Relaxed surfaces of CaNbPd6 (P4/mmm)

Miller indices refer to the conventional cell with roughly a = 4.0 Å, c = 8.1 Å. A slab's termination, or an adsorbate's site, needn't be the most stable one. Unless it was free, the lattice is the bulk crystal's, which may come from another functional.

A (001) slab (2 Ca, 2 Nb and 12 Pd atoms), relaxed in r2SCAN with the first 6 atoms held:
16
Lattice="4.0017 0 0 0 4.0017 0 0 0 28.964" pbc="T T F"
Nb 0 0 11.535
Pd 2.001 2.001 11.535
Pd 2.001 0 13.403
Pd 0 2.001 13.403
Ca 0 0 15.561
Pd 2.001 2.001 15.561
Ca 0 0 7.271
Pd 2.001 2.001 7.769
Pd 2.001 0 9.664
Pd 0 2.001 9.664
Pd 2.001 0 17.713
Pd 0 2.001 17.713
Nb 0 0 19.572
Pd 2.001 2.001 19.598
Pd 2.001 0 21.403
Pd 0 2.001 21.403

A (112) slab (5 Ca, 5 Nb and 30 Pd atoms), relaxed in r2SCAN:
40
Lattice="5.6593 0 0 0 9.8408 0 0 0 24.4461" pbc="T T F"
Ca 0 6.588 7.213
Pd 0 1.612 7.618
Pd 1.45 3.953 7.585
Pd 4.209 3.953 7.585
Pd 2.83 6.639 7.691
Pd 1.438 9.178 7.684
Pd 4.222 9.178 7.684
Nb 2.83 1.691 7.862
Nb 0 0.022 9.823
Pd 0 5.03 9.813
Pd 1.399 2.385 9.889
Pd 4.261 2.385 9.889
Ca 2.83 4.963 9.905
Pd 2.83 0.039 9.952
Pd 1.392 7.54 9.964
Pd 4.268 7.54 9.964
Pd 1.405 0.744 12.169
Pd 4.255 0.744 12.169
Ca 0 3.332 12.223
Pd 2.83 3.332 12.223
Pd 0 8.252 12.223
Nb 2.83 8.252 12.223
Pd 1.405 5.919 12.277
Pd 4.255 5.919 12.277
Ca 2.83 1.7 14.542
Pd 2.83 6.624 14.494
Pd 1.392 8.964 14.483
Pd 4.268 8.964 14.483
Pd 0 1.633 14.634
Pd 1.399 4.278 14.557
Pd 4.261 4.278 14.557
Nb 0 6.641 14.623
Nb 2.83 4.972 16.585
Pd 2.83 0.024 16.756
Pd 0 5.051 16.828
Pd 1.438 7.326 16.762
Pd 4.222 7.326 16.762
Pd 1.45 2.71 16.861
Pd 4.209 2.71 16.861
Ca 0 0.076 17.234

A (113) slab (12 Ca, 12 Nb and 72 Pd atoms), relaxed in r2SCAN:
96
Lattice="5.6593 0 0 0 23.3988 0 0 0 26.703" pbc="T T F"
Ca 0 23.382 7.363
Pd 2.83 0.34 7.707
Pd 1.409 2.621 8.105
Pd 4.25 2.621 8.105
Pd 1.395 14.25 8.166
Pd 4.265 14.25 8.166
Pd 0 4.841 8.524
Pd 2.83 16.469 8.504
Nb 2.83 4.857 8.765
Nb 0 16.466 8.781
Pd 1.453 7.117 8.935
Pd 4.206 7.117 8.935
Pd 1.365 18.742 8.917
Pd 4.294 18.742 8.917
Ca 0 9.756 9.034
Ca 2.83 21.292 9.141
Pd 2.83 9.679 9.546
Pd 0 21.387 9.472
Pd 1.398 0.452 10.046
Pd 4.262 0.452 10.046
Pd 1.428 12.157 10.072
Pd 4.231 12.157 10.072
Nb 0 2.778 10.344
Nb 2.83 14.489 10.399
Pd 2.83 2.767 10.466
Pd 0 14.433 10.492
Pd 1.402 5.086 10.886
Pd 4.257 5.086 10.886
Pd 1.43 16.776 10.896
Pd 4.229 16.776 10.896
Pd 0 7.694 11.312
Ca 2.83 7.604 11.404
Ca 0 19.313 11.393
Pd 2.83 19.342 11.358
Pd 1.389 10.113 11.937
Pd 4.27 10.113 11.937
Pd 1.439 21.808 11.956
Pd 4.22 21.808 11.956
Pd 0 0.703 12.385
Nb 2.83 0.71 12.423
Nb 0 12.388 12.405
Pd 2.83 12.394 12.424
Pd 1.404 3.011 12.784
Pd 4.255 3.011 12.784
Pd 1.426 14.705 12.8
Pd 4.233 14.705 12.8
Ca 0 5.553 13.335
Pd 2.83 5.535 13.351
Pd 0 17.244 13.352
Ca 2.83 17.226 13.368
Pd 1.404 8.074 13.903
Pd 4.256 8.074 13.903
Pd 1.425 19.768 13.919
Pd 4.234 19.768 13.919
Pd 0 10.385 14.279
Nb 2.83 10.392 14.298
Nb 0 22.069 14.28
Pd 2.83 22.077 14.318
Pd 1.39 0.971 14.747
Pd 4.269 0.971 14.747
Pd 1.44 12.666 14.766
Pd 4.219 12.666 14.766
Pd 0 3.437 15.345
Ca 2.83 3.466 15.31
Ca 0 15.175 15.299
Pd 2.83 15.085 15.391
Pd 1.399 6.003 15.807
Pd 4.26 6.003 15.807
Pd 1.428 17.694 15.817
Pd 4.232 17.694 15.817
Pd 2.83 8.346 16.211
Pd 0 20.012 16.237
Nb 0 8.291 16.304
Nb 2.83 20.001 16.359
Pd 1.402 10.622 16.631
Pd 4.258 10.622 16.631
Pd 1.432 22.328 16.657
Pd 4.227 22.328 16.657
Pd 2.83 1.392 17.231
Pd 0 13.1 17.157
Ca 0 1.487 17.562
Ca 2.83 13.024 17.669
Pd 1.465 4.038 17.786
Pd 4.195 4.038 17.786
Pd 1.377 15.662 17.768
Pd 4.283 15.662 17.768
Nb 2.83 6.314 17.922
Nb 0 17.922 17.938
Pd 0 6.31 18.199
Pd 2.83 17.938 18.179
Pd 1.435 8.529 18.537
Pd 4.224 8.529 18.537
Pd 1.42 20.158 18.598
Pd 4.239 20.158 18.598
Pd 0 22.439 18.996
Ca 2.83 22.796 19.34
